Relaxed structures from a DFT study of these cases:
- dicarbonyl(cyclopentadienyl)cobalt adsorbed on a full inhibitor layer of (dimethylamino)trimethylsilane (bound by SiMe3(NMe2) → SiC5H14N* + ½ H2; 1.9 per nm²) on bare Ru(0001)
- the reaction CoCp(CO)2 → C7H4CoO2* + H* (by C-H scission; CoCp(CO)2 = dicarbonyl(cyclopentadienyl)cobalt) at a full inhibitor layer of (dimethylamino)trimethylsilane (bound by SiMe3(NMe2) → SiC5H14N* + ½ H2; 1.9 per nm²) on bare Ru(0001)
- the reaction CoCp(CO)2 → CoCp(CO)2* (between the inhibitors; CoCp(CO)2 = dicarbonyl(cyclopentadienyl)cobalt) at a full inhibitor layer of (dimethylamino)trimethylsilane (bound by SiMe3(NMe2) → SiC5H14N* + ½ H2; 1.9 per nm²) on bare Ru(0001)
- the reaction CoCp(CO)2 → Co(C5H5)(CO)* + CO* (CoCp(CO)2 = dicarbonyl(cyclopentadienyl)cobalt) at a full inhibitor layer of (dimethylamino)trimethylsilane (bound by SiMe3(NMe2) → SiC5H14N* + ½ H2; 1.9 per nm²) on bare Ru(0001)
- the reaction [C5H14NSi]* + CoCp(CO)2 → C5H5* + [C5H14NSi]Co(CO)2* (CoCp(CO)2 = dicarbonyl(cyclopentadienyl)cobalt) at a full inhibitor layer of (dimethylamino)trimethylsilane (bound by SiMe3(NMe2) → SiC5H14N* + ½ H2; 1.9 per nm²) on bare Ru(0001)
- the reaction CoCp(CO)2 → Co(C5H5)(CO)* + CO* (CoCp(CO)2 = dicarbonyl(cyclopentadienyl)cobalt) at a full inhibitor layer of (dimethylamino)trimethylsilane (bound by SiMe3(NMe2) → SiC5H14N* + ½ H2; 1.9 per nm²), less one molecule per cell, on bare Ru(0001)

They can include metastable forms and reference structures, such as a clean host or a free molecule. Learned potentials proposed many of the starting structures, and made any amorphous part.

A slab (C15H42N3Ru100Si3), relaxed in r2SCAN+rVV10 with the first 50 atoms held:
163
Lattice="13.485 0 0 -6.7425 11.6784 0 0 0 25" pbc="T T F"
Ru 0 1.557 6
Ru 2.697 1.557 6
Ru 5.394 1.557 6
Ru 8.091 1.557 6
Ru 10.788 1.557 6
Ru -1.349 3.893 6
Ru 1.348 3.893 6
Ru 4.045 3.893 6
Ru 6.742 3.893 6
Ru 9.439 3.893 6
Ru -2.697 6.229 6
Ru 0 6.229 6
Ru 2.697 6.229 6
Ru 5.394 6.229 6
Ru 8.091 6.229 6
Ru -4.046 8.564 6
Ru -1.349 8.564 6
Ru 1.348 8.564 6
Ru 4.045 8.564 6
Ru 6.742 8.564 6
Ru -5.394 10.9 6
Ru -2.697 10.9 6
Ru 0 10.9 6
Ru 2.697 10.9 6
Ru 5.394 10.9 6
Ru 1.348 0.779 8.126
Ru 4.045 0.779 8.126
Ru 6.742 0.779 8.126
Ru 9.439 0.779 8.126
Ru 12.136 0.779 8.126
Ru 0 3.114 8.126
Ru 2.697 3.114 8.126
Ru 5.394 3.114 8.126
Ru 8.091 3.114 8.126
Ru 10.788 3.114 8.126
Ru -1.349 5.45 8.126
Ru 1.348 5.45 8.126
Ru 4.045 5.45 8.126
Ru 6.742 5.45 8.126
Ru 9.439 5.45 8.126
Ru -2.697 7.786 8.126
Ru 0 7.786 8.126
Ru 2.697 7.786 8.126
Ru 5.394 7.786 8.126
Ru 8.091 7.786 8.126
Ru -4.046 10.121 8.126
Ru -1.349 10.121 8.126
Ru 1.348 10.121 8.126
Ru 4.045 10.121 8.126
Ru 6.742 10.121 8.126
Ru 2.701 1.558 10.235
Ru 4.045 3.896 10.245
Ru 9.433 3.906 10.236
Ru -2.703 6.227 10.238
Ru -0.003 6.224 10.248
Ru -1.347 8.563 10.239
Ru 1.35 8.564 10.242
Ru -2.687 10.892 10.22
Ru -0.001 10.895 10.241
Ru 5.39 10.897 10.247
Ru 8.083 1.549 10.252
Ru 0.009 1.567 10.255
Ru 5.396 1.56 10.257
Ru 10.778 1.562 10.252
Ru -1.344 3.889 10.265
Ru 1.344 3.884 10.262
Ru 6.735 3.904 10.264
Ru 2.691 6.229 10.256
Ru 5.387 6.231 10.256
Ru 8.084 6.229 10.263
Ru -4.051 8.565 10.256
Ru 4.042 8.569 10.259
Ru 6.74 8.562 10.258
Ru -5.382 10.907 10.262
Ru 2.699 10.902 10.251
Ru 9.427 0.749 12.295
Ru 1.289 0.778 12.33
Ru 4.061 0.76 12.321
Ru 6.764 0.777 12.298
Ru 12.134 0.76 12.312
Ru 2.724 3.113 12.284
Ru 5.364 3.092 12.29
Ru 8.089 3.104 12.317
Ru 10.762 3.115 12.286
Ru 4.002 5.448 12.289
Ru -1.348 5.478 12.282
Ru 1.344 5.467 12.295
Ru -2.704 7.733 12.282
Ru -0.003 7.784 12.298
Ru 2.69 7.79 12.301
Ru 5.357 7.806 12.3
Ru 8.105 7.809 12.292
Ru -4.013 10.1 12.339
Ru -1.35 10.115 12.33
Ru 1.355 10.119 12.293
Ru 4.014 10.116 12.302
Ru 6.756 10.108 12.31
Ru 0.016 3.153 12.414
Ru 9.424 5.421 12.366
Ru 6.69 5.495 12.384
C -2.489 10.775 14.021
C 0.104 0.307 14.076
C 9.032 4.186 14.113
H 4.159 0.212 14.241
H 12.457 0.523 14.201
H 8.227 3.352 14.198
H -3.511 10.335 14.286
H 6.936 10.963 14.508
H 9.902 3.705 14.573
N 0.087 3.197 14.748
N 6.558 5.626 14.714
H 4.625 4.784 14.79
H 5.025 7.08 14.769
H -4.407 7.697 14.843
H 6.67 7.745 14.847
H 0.128 8.385 14.755
H 3.114 2.183 14.895
H 5.936 3.599 14.865
H 1.953 4.21 14.868
H -1.642 4.385 14.855
H 0.525 5.257 14.877
H 11.55 2.632 14.985
H -1.489 7.808 15.144
H 8.675 0.027 15.202
C 0.934 4.305 15.241
C 5.623 4.591 15.202
C 6.032 6.926 15.182
Si 0.704 1.582 15.305
C -1.267 3.446 15.277
Si 8.247 5.358 15.32
H 1.495 10.015 15.413
H 7.018 1.748 15.474
C -0.707 8.507 15.456
Si -1.388 10.246 15.493
C 2.517 1.733 15.694
C 9.1 6.979 15.668
N -0.092 11.376 15.663
C 1.305 11.02 15.793
H 2.905 0.728 15.869
H 5.354 1.337 15.904
H -3.332 6.76 15.871
C 6.399 1.062 16.067
H 0.945 4.333 16.341
H 5.556 4.597 16.299
H 5.955 6.95 16.28
H -1.257 3.528 16.372
H -0.362 8.218 16.455
H 2.651 2.306 16.617
H 8.678 7.444 16.564
H 1.644 11.068 16.84
H 12.325 0.992 16.9
H -3.422 9.753 16.859
C -0.087 1.183 16.965
H 7.734 3.512 16.957
C 8.149 4.519 17.002
C -2.492 10.305 17.022
H 6.634 1.23 17.132
H -2.754 11.319 17.327
H 0.385 0.274 17.351
H 9.165 4.438 17.4
H 0.078 1.969 17.707
H 7.568 5.098 17.725
H -1.973 9.836 17.864

A slab (C22CoH47N3O2Ru100Si3, net moment 1 μB), relaxed in r2SCAN+rVV10 with the first 50 atoms held:
178
Lattice="13.485 0 0 -6.7425 11.6784 0 0 0 27.5" pbc="T T F"
Ru 0 1.557 6
Ru 2.697 1.557 6
Ru 5.394 1.557 6
Ru 8.091 1.557 6
Ru 10.788 1.557 6
Ru -1.349 3.893 6
Ru 1.348 3.893 6
Ru 4.045 3.893 6
Ru 6.742 3.893 6
Ru 9.439 3.893 6
Ru -2.697 6.229 6
Ru 0 6.229 6
Ru 2.697 6.229 6
Ru 5.394 6.229 6
Ru 8.091 6.229 6
Ru -4.046 8.564 6
Ru -1.349 8.564 6
Ru 1.348 8.564 6
Ru 4.045 8.564 6
Ru 6.742 8.564 6
Ru -5.394 10.9 6
Ru -2.697 10.9 6
Ru 0 10.9 6
Ru 2.697 10.9 6
Ru 5.394 10.9 6
Ru 1.348 0.779 8.126
Ru 4.045 0.779 8.126
Ru 6.742 0.779 8.126
Ru 9.439 0.779 8.126
Ru 12.136 0.779 8.126
Ru 0 3.114 8.126
Ru 2.697 3.114 8.126
Ru 5.394 3.114 8.126
Ru 8.091 3.114 8.126
Ru 10.788 3.114 8.126
Ru -1.349 5.45 8.126
Ru 1.348 5.45 8.126
Ru 4.045 5.45 8.126
Ru 6.742 5.45 8.126
Ru 9.439 5.45 8.126
Ru -2.697 7.786 8.126
Ru 0 7.786 8.126
Ru 2.697 7.786 8.126
Ru 5.394 7.786 8.126
Ru 8.091 7.786 8.126
Ru -4.046 10.121 8.126
Ru -1.349 10.121 8.126
Ru 1.348 10.121 8.126
Ru 4.045 10.121 8.126
Ru 6.742 10.121 8.126
Ru 8.081 1.546 10.236
Ru 2.703 1.558 10.235
Ru 4.044 3.899 10.243
Ru 9.434 3.906 10.219
Ru -2.708 6.23 10.248
Ru -0.008 6.226 10.25
Ru -1.351 8.567 10.236
Ru 1.351 8.561 10.235
Ru 4.049 8.562 10.245
Ru -2.684 10.887 10.229
Ru -0.015 10.899 10.239
Ru 2.706 10.899 10.227
Ru 0.016 1.572 10.266
Ru 5.392 1.562 10.265
Ru 10.784 1.557 10.259
Ru -1.344 3.892 10.267
Ru 1.347 3.888 10.261
Ru 6.73 3.906 10.256
Ru 2.696 6.23 10.267
Ru 5.392 6.228 10.259
Ru 8.085 6.229 10.265
Ru -4.05 8.56 10.253
Ru 6.738 8.564 10.254
Ru -5.385 10.911 10.266
Ru 5.389 10.894 10.252
Ru 1.3 0.791 12.339
Ru 4.058 0.768 12.319
Ru 6.723 0.807 12.29
Ru 9.469 0.756 12.332
Ru 12.176 0.798 12.289
Ru 2.723 3.122 12.285
Ru 5.368 3.093 12.287
Ru 8.076 3.104 12.282
Ru 10.754 3.136 12.284
Ru 4.011 5.45 12.293
Ru -1.351 5.486 12.286
Ru 1.343 5.483 12.29
Ru -2.703 7.738 12.292
Ru -0.026 7.775 12.284
Ru 2.708 7.75 12.293
Ru 5.397 7.786 12.295
Ru 8.098 7.803 12.295
Ru -4.031 10.104 12.323
Ru 1.322 10.095 12.278
Ru 6.763 10.085 12.295
Ru 0.017 3.178 12.409
Ru 9.423 5.423 12.365
Ru 6.7 5.476 12.385
Ru -1.384 10.121 12.367
Ru 4.056 10.109 12.397
C 9.083 4.04 14.035
C 0.191 0.495 14.15
H 8.285 3.177 14.118
C -2.529 10.786 14.067
H 4.085 0.23 14.247
H 12.558 0.742 14.209
H -3.625 10.396 14.151
C 1.612 11.502 14.317
C 9.723 0.275 14.447
C 1.569 10.056 14.382
H 9.967 3.544 14.464
C 2.947 9.6 14.469
C 3.814 10.732 14.524
H 7.495 0.444 14.557
H 6.997 11.159 14.587
N 6.602 5.463 14.736
N 0.085 3.372 14.76
H 5.908 3.454 14.802
H 1.926 4.437 14.8
H -1.681 4.514 14.837
H 4.638 4.688 14.77
H 0.467 5.445 14.794
H 5.132 6.966 14.85
H 3.22 8.607 14.808
H 0.741 9.511 14.808
H 3.133 2.337 14.864
H 9.975 1.18 14.988
H 9.16 7.403 15.031
H 6.796 7.568 14.956
H 4.782 10.704 15.005
H 11.58 2.765 15.092
H -1.85 7.886 15.054
C 5.627 4.445 15.179
C 0.911 4.522 15.189
C -1.26 3.618 15.308
Si 8.275 5.093 15.334
C 6.129 6.762 15.263
Si 0.735 1.796 15.374
C 2.537 2.043 15.735
C 9.17 6.638 15.812
H -0.369 8.408 15.825
Si -2.151 10.18 15.841
H 6.646 1.236 15.942
C -1.455 8.453 15.904
H 4.887 1.404 15.977
H -3.271 6.366 15.982
H 2.934 1.107 16.129
H -4.566 10.85 16.069
H 5.554 4.405 16.274
H 0.943 4.599 16.286
H -1.224 3.77 16.394
H 6.053 6.741 16.36
H -4.274 9.146 16.401
C 5.745 1.032 16.53
H 2.657 2.785 16.529
C -3.904 10.157 16.589
H 8.775 7.043 16.747
H 7.743 3.084 16.754
H -1.746 7.956 16.832
H 0.994 11.048 16.814
N -1.125 11.275 16.82
C 8.151 4.083 16.913
H 12.361 1.211 16.966
C -0.051 1.406 17.033
H 9.162 3.965 17.317
H 0.42 0.502 17.432
C 0.128 10.802 17.438
H 5.819 1.594 17.466
H 0.096 9.728 17.606
H 7.555 4.574 17.688
H -4.125 10.302 17.681
H 0.113 2.192 17.775
Co -2.524 10.926 18.363
H 0.26 11.295 18.408
C 3.386 0.682 18.943
C -2.36 9.396 19.229
O 2.775 1.574 19.354
O -2.307 8.4 19.813

A slab (C17CoH33N2O2Ru100Si2), relaxed in r2SCAN+rVV10 with the first 50 atoms held:
157
Lattice="13.485 0 0 -6.7425 11.6784 0 0 0 25" pbc="T T F"
Ru 0 1.557 6
Ru 2.697 1.557 6
Ru 5.394 1.557 6
Ru 8.091 1.557 6
Ru 10.788 1.557 6
Ru -1.349 3.893 6
Ru 1.348 3.893 6
Ru 4.045 3.893 6
Ru 6.742 3.893 6
Ru 9.439 3.893 6
Ru -2.697 6.229 6
Ru 0 6.229 6
Ru 2.697 6.229 6
Ru 5.394 6.229 6
Ru 8.091 6.229 6
Ru -4.046 8.564 6
Ru -1.349 8.564 6
Ru 1.348 8.564 6
Ru 4.045 8.564 6
Ru 6.742 8.564 6
Ru -5.394 10.9 6
Ru -2.697 10.9 6
Ru 0 10.9 6
Ru 2.697 10.9 6
Ru 5.394 10.9 6
Ru 1.348 0.779 8.126
Ru 4.045 0.779 8.126
Ru 6.742 0.779 8.126
Ru 9.439 0.779 8.126
Ru 12.136 0.779 8.126
Ru 0 3.114 8.126
Ru 2.697 3.114 8.126
Ru 5.394 3.114 8.126
Ru 8.091 3.114 8.126
Ru 10.788 3.114 8.126
Ru -1.349 5.45 8.126
Ru 1.348 5.45 8.126
Ru 4.045 5.45 8.126
Ru 6.742 5.45 8.126
Ru 9.439 5.45 8.126
Ru -2.697 7.786 8.126
Ru 0 7.786 8.126
Ru 2.697 7.786 8.126
Ru 5.394 7.786 8.126
Ru 8.091 7.786 8.126
Ru -4.046 10.121 8.126
Ru -1.349 10.121 8.126
Ru 1.348 10.121 8.126
Ru 4.045 10.121 8.126
Ru 6.742 10.121 8.126
Ru 0.002 1.57 10.244
Ru 5.394 1.561 10.244
Ru 4.047 3.897 10.245
Ru 6.75 3.887 10.227
Ru 9.443 3.909 10.249
Ru 5.396 6.225 10.244
Ru 8.084 6.217 10.226
Ru -4.043 8.549 10.242
Ru -1.346 8.556 10.241
Ru -5.397 10.912 10.245
Ru -2.685 10.892 10.25
Ru 2.696 1.567 10.253
Ru 8.092 1.559 10.254
Ru 10.784 1.557 10.267
Ru -1.346 3.895 10.251
Ru 1.348 3.888 10.263
Ru -2.717 6.224 10.258
Ru -0.001 6.219 10.261
Ru 2.694 6.229 10.257
Ru 1.349 8.57 10.266
Ru 4.037 8.566 10.254
Ru 6.741 8.571 10.253
Ru 0.007 10.887 10.25
Ru 2.691 10.888 10.259
Ru 5.385 10.904 10.262
Ru 1.344 0.742 12.314
Ru 4.062 0.78 12.277
Ru 6.747 0.828 12.271
Ru 9.453 0.793 12.295
Ru 12.107 0.765 12.278
Ru 2.733 3.132 12.316
Ru 5.423 3.122 12.279
Ru 8.086 3.094 12.301
Ru 10.765 3.107 12.29
Ru 6.707 5.437 12.303
Ru -1.335 5.459 12.29
Ru 1.352 5.469 12.292
Ru 4.045 5.463 12.287
Ru 2.71 7.748 12.297
Ru -2.672 7.777 12.292
Ru -0.006 7.764 12.306
Ru 5.382 7.784 12.313
Ru -4.046 10.128 12.271
Ru 4.075 10.119 12.297
Ru 6.721 10.129 12.295
Ru -1.37 10.152 12.319
Ru 0 3.098 12.396
Ru 8.068 7.826 12.389
Ru 1.357 10.133 12.397
Ru 9.442 5.438 12.616
C 8.647 7.988 14.244
C 1.324 0.246 14.39
H 3.079 3.495 14.403
C 10.015 5.225 14.35
Co 7.475 6.474 14.416
C -1.623 10.663 14.376
H 0.068 7.404 14.505
H 5.144 0.064 14.612
H 9.362 0.288 14.637
N -0.024 2.947 14.68
H 11.334 2.928 14.671
N 1.363 10.258 14.683
H -6.277 11.304 14.696
H -4.517 11.387 14.722
H 7.63 0.651 14.831
H 12.091 1.331 14.824
H -2.567 10.262 14.769
H 5.409 4.518 14.875
H 1.047 4.759 14.935
H -0.716 4.932 14.916
H 2.263 8.348 14.9
H 3.392 9.713 14.904
O -4.19 8.595 15.043
C -1.316 2.383 15.125
H 4.803 7.136 15.109
C 1.683 11.634 15.116
C 2.406 9.375 15.246
Si 1.3 1.855 15.294
H 3.754 2.123 15.29
C 2.904 2.81 15.261
C 0.107 4.303 15.259
C 6.025 5.274 15.338
C -0.416 7.939 15.344
Si -0.289 9.802 15.315
O 10.406 5.108 15.448
H -1.468 7.641 15.353
C 5.703 6.658 15.472
H 7.849 4.136 15.938
C 7.304 5.068 15.929
H 2.965 3.465 16.138
H 8.572 0.001 16.203
H 12.063 2.455 16.215
C 6.773 7.287 16.175
H 0.058 7.542 16.249
H 2.39 9.397 16.346
H 0.074 4.269 16.357
H 6.847 8.342 16.393
C 7.758 6.306 16.463
H 8.713 6.481 16.93
C 0.953 1.534 17.116
C -0.354 10.344 17.117
H -0.399 11.429 17.228
H 0.104 0.865 17.268
H 1.833 1.037 17.536
H -1.272 9.936 17.548
H 0.784 2.441 17.702
H 0.479 9.971 17.719

A slab (C17CoH33N2O2Ru100Si2), relaxed in r2SCAN+rVV10 with the first 50 atoms held:
157
Lattice="13.485 0 0 -6.7425 11.6784 0 0 0 25" pbc="T T F"
Ru 0 1.557 6
Ru 2.697 1.557 6
Ru 5.394 1.557 6
Ru 8.091 1.557 6
Ru 10.788 1.557 6
Ru -1.349 3.893 6
Ru 1.348 3.893 6
Ru 4.045 3.893 6
Ru 6.742 3.893 6
Ru 9.439 3.893 6
Ru -2.697 6.229 6
Ru 0 6.229 6
Ru 2.697 6.229 6
Ru 5.394 6.229 6
Ru 8.091 6.229 6
Ru -4.046 8.564 6
Ru -1.349 8.564 6
Ru 1.348 8.564 6
Ru 4.045 8.564 6
Ru 6.742 8.564 6
Ru -5.394 10.9 6
Ru -2.697 10.9 6
Ru 0 10.9 6
Ru 2.697 10.9 6
Ru 5.394 10.9 6
Ru 1.348 0.779 8.126
Ru 4.045 0.779 8.126
Ru 6.742 0.779 8.126
Ru 9.439 0.779 8.126
Ru 12.136 0.779 8.126
Ru 0 3.114 8.126
Ru 2.697 3.114 8.126
Ru 5.394 3.114 8.126
Ru 8.091 3.114 8.126
Ru 10.788 3.114 8.126
Ru -1.349 5.45 8.126
Ru 1.348 5.45 8.126
Ru 4.045 5.45 8.126
Ru 6.742 5.45 8.126
Ru 9.439 5.45 8.126
Ru -2.697 7.786 8.126
Ru 0 7.786 8.126
Ru 2.697 7.786 8.126
Ru 5.394 7.786 8.126
Ru 8.091 7.786 8.126
Ru -4.046 10.121 8.126
Ru -1.349 10.121 8.126
Ru 1.348 10.121 8.126
Ru 4.045 10.121 8.126
Ru 6.742 10.121 8.126
Ru 0.002 1.568 10.249
Ru 6.745 3.895 10.247
Ru 5.397 6.224 10.244
Ru 8.084 6.227 10.25
Ru -4.03 8.566 10.228
Ru -1.344 8.559 10.229
Ru 4.035 8.57 10.223
Ru 6.749 8.552 10.243
Ru -2.686 10.892 10.246
Ru 2.695 1.562 10.255
Ru 5.403 1.563 10.25
Ru 8.088 1.564 10.251
Ru 10.785 1.557 10.251
Ru -1.339 3.891 10.254
Ru 1.339 3.89 10.255
Ru 4.055 3.908 10.27
Ru 9.434 3.901 10.251
Ru -2.696 6.231 10.258
Ru 0 6.223 10.254
Ru 2.687 6.227 10.255
Ru 1.342 8.576 10.265
Ru -5.396 10.909 10.259
Ru 0.005 10.881 10.256
Ru 2.693 10.894 10.252
Ru 5.391 10.895 10.257
Ru 1.349 0.746 12.324
Ru 4.058 0.775 12.274
Ru 6.752 0.778 12.267
Ru 9.464 0.797 12.293
Ru 12.111 0.755 12.276
Ru 2.716 3.114 12.318
Ru 5.374 3.066 12.337
Ru 10.753 3.129 12.286
Ru -1.372 5.462 12.29
Ru 1.335 5.478 12.281
Ru 3.994 5.466 12.33
Ru 9.479 5.467 12.31
Ru -2.71 7.765 12.286
Ru -0.013 7.765 12.3
Ru 2.679 7.783 12.277
Ru 8.094 7.764 12.31
Ru -4.059 10.096 12.276
Ru -1.377 10.144 12.336
Ru 4.071 10.122 12.286
Ru 6.735 10.085 12.302
Ru -0.014 3.111 12.39
Ru 8.143 3.097 12.369
Ru 5.394 7.832 12.357
Ru 1.367 10.139 12.397
Ru 6.77 5.464 12.51
C 6.799 3.835 13.765
C 5.406 6.384 13.88
H 3.093 3.69 14.239
C 1.387 0.416 14.43
O 4.419 5.834 14.433
Co 6.891 7.304 14.417
C -1.562 10.675 14.399
H 0.102 7.437 14.529
H 5.206 0.08 14.62
H 9.402 0.331 14.6
H 11.292 2.999 14.717
N -0.072 3.053 14.666
N 1.419 10.288 14.679
H 7.67 0.683 14.833
H 12.077 1.405 14.804
H -2.51 10.299 14.81
H -6.189 11.461 14.76
H -4.428 11.604 14.764
O 6.649 3.574 14.93
H 0.889 4.936 14.875
H -0.884 4.994 14.857
H 2.34 8.382 14.885
H 3.459 9.755 14.854
C -1.336 2.449 15.133
C 2.889 3.059 15.139
H -4.428 9.028 15.128
C 1.733 11.671 15.097
C -0.016 4.424 15.214
C 2.482 9.414 15.219
Si 1.328 2.052 15.271
H 3.768 2.423 15.271
Si -0.216 9.831 15.342
C -0.331 7.968 15.396
H 9.308 6.371 15.5
H -1.38 7.665 15.455
C 8.299 8.368 15.522
C 8.436 6.965 15.733
H 6.55 9.731 15.835
H 2.915 3.818 15.929
C 6.976 8.742 15.905
H 8.646 0.047 16.181
H -1.408 2.485 16.229
H -0.038 4.413 16.313
C 7.204 6.476 16.263
H 0.191 7.58 16.278
H 2.493 9.44 16.319
C 6.309 7.576 16.374
H 6.971 5.441 16.461
H 5.277 7.519 16.687
C 1.059 1.795 17.118
C -0.261 10.397 17.136
H -0.325 11.483 17.229
H 0.244 1.1 17.329
H 1.972 1.35 17.525
H -1.16 9.977 17.597
H 0.876 2.717 17.675
H 0.593 10.051 17.724

A slab (C17CoH33N2O2Ru100Si2), relaxed in r2SCAN+rVV10 with the first 50 atoms held:
157
Lattice="13.485 0 0 -6.7425 11.6784 0 0 0 25" pbc="T T F"
Ru 0 1.557 6
Ru 2.697 1.557 6
Ru 5.394 1.557 6
Ru 8.091 1.557 6
Ru 10.788 1.557 6
Ru -1.349 3.893 6
Ru 1.348 3.893 6
Ru 4.045 3.893 6
Ru 6.742 3.893 6
Ru 9.439 3.893 6
Ru -2.697 6.229 6
Ru 0 6.229 6
Ru 2.697 6.229 6
Ru 5.394 6.229 6
Ru 8.091 6.229 6
Ru -4.046 8.564 6
Ru -1.349 8.564 6
Ru 1.348 8.564 6
Ru 4.045 8.564 6
Ru 6.742 8.564 6
Ru -5.394 10.9 6
Ru -2.697 10.9 6
Ru 0 10.9 6
Ru 2.697 10.9 6
Ru 5.394 10.9 6
Ru 1.348 0.779 8.126
Ru 4.045 0.779 8.126
Ru 6.742 0.779 8.126
Ru 9.439 0.779 8.126
Ru 12.136 0.779 8.126
Ru 0 3.114 8.126
Ru 2.697 3.114 8.126
Ru 5.394 3.114 8.126
Ru 8.091 3.114 8.126
Ru 10.788 3.114 8.126
Ru -1.349 5.45 8.126
Ru 1.348 5.45 8.126
Ru 4.045 5.45 8.126
Ru 6.742 5.45 8.126
Ru 9.439 5.45 8.126
Ru -2.697 7.786 8.126
Ru 0 7.786 8.126
Ru 2.697 7.786 8.126
Ru 5.394 7.786 8.126
Ru 8.091 7.786 8.126
Ru -4.046 10.121 8.126
Ru -1.349 10.121 8.126
Ru 1.348 10.121 8.126
Ru 4.045 10.121 8.126
Ru 6.742 10.121 8.126
Ru 0.002 1.566 10.244
Ru 8.092 1.561 10.248
Ru 4.053 3.903 10.247
Ru 6.751 3.897 10.234
Ru 5.386 6.222 10.241
Ru 8.097 6.24 10.225
Ru -4.037 8.555 10.235
Ru -1.343 8.561 10.246
Ru -5.396 10.914 10.248
Ru -2.683 10.894 10.243
Ru 2.69 1.562 10.255
Ru 5.393 1.562 10.252
Ru 10.785 1.558 10.264
Ru -1.346 3.895 10.25
Ru 1.345 3.889 10.262
Ru 9.436 3.913 10.254
Ru -2.71 6.219 10.259
Ru 0.001 6.218 10.263
Ru 2.689 6.227 10.261
Ru 1.349 8.573 10.266
Ru 4.037 8.567 10.254
Ru 6.746 8.56 10.252
Ru 0.008 10.891 10.252
Ru 2.692 10.889 10.257
Ru 5.387 10.898 10.257
Ru 1.349 0.738 12.321
Ru 4.057 0.778 12.27
Ru 6.741 0.818 12.269
Ru 9.46 0.793 12.289
Ru 12.109 0.762 12.279
Ru 2.732 3.129 12.322
Ru 5.408 3.089 12.284
Ru 8.101 3.077 12.296
Ru 10.77 3.1 12.289
Ru -1.343 5.457 12.291
Ru 1.355 5.47 12.289
Ru 4.021 5.478 12.295
Ru -2.69 7.777 12.292
Ru -0.008 7.761 12.308
Ru 2.716 7.753 12.298
Ru 5.381 7.788 12.309
Ru 8.079 7.807 12.31
Ru -4.06 10.098 12.271
Ru -1.381 10.139 12.33
Ru 4.077 10.122 12.297
Ru 6.731 10.101 12.285
Ru 0 3.101 12.39
Ru 6.697 5.447 12.385
Ru 1.351 10.139 12.397
Ru 9.46 5.467 12.618
C 6.86 4.806 14.22
H 3.15 3.654 14.277
C 1.443 0.36 14.42
C 9.979 5.175 14.357
Co 7.592 6.58 14.427
C -1.688 10.432 14.426
H 0.273 7.357 14.464
H 9.174 0.439 14.632
H 11.362 2.858 14.7
N -0.001 2.988 14.667
N 1.333 10.299 14.682
H -4.367 11.543 14.734
H -1.813 11.489 14.712
H 7.411 0.647 14.779
H 12.205 1.302 14.829
H -2.586 9.897 14.776
H -6.131 11.412 14.773
H -0.787 4.942 14.854
H 0.982 4.85 14.902
H 2.413 8.487 14.934
H -5.3 9.354 14.934
H 3.404 9.954 14.889
O 6.657 3.919 14.991
C 8.259 0.028 15.093
C -1.253 2.355 15.135
H 5.623 8.511 15.086
C 2.958 3.005 15.165
C 0.059 4.357 15.221
Si 1.395 1.99 15.274
H 3.838 2.365 15.274
C -0.222 7.833 15.334
C 2.46 9.531 15.254
Si -0.261 9.699 15.335
H -1.238 7.43 15.378
C 7.845 8.431 15.373
O 10.339 4.96 15.451
C 6.49 7.989 15.47
H 2.972 3.73 15.987
C 8.665 7.442 15.983
H -3.742 7.46 16.031
H 8.373 0.111 16.182
H -1.34 2.417 16.227
C 6.488 6.742 16.162
H 0.327 7.464 16.208
H 0.01 4.343 16.319
H 5.62 6.129 16.349
H 2.456 9.582 16.352
C 7.83 6.404 16.481
H 8.163 5.494 16.953
C 1.125 1.721 17.118
C -0.341 10.212 17.144
H 0.316 1.017 17.323
H -0.492 11.286 17.267
H 2.042 1.285 17.527
H -1.205 9.712 17.592
H 0.93 2.641 17.676
H 0.536 9.92 17.727
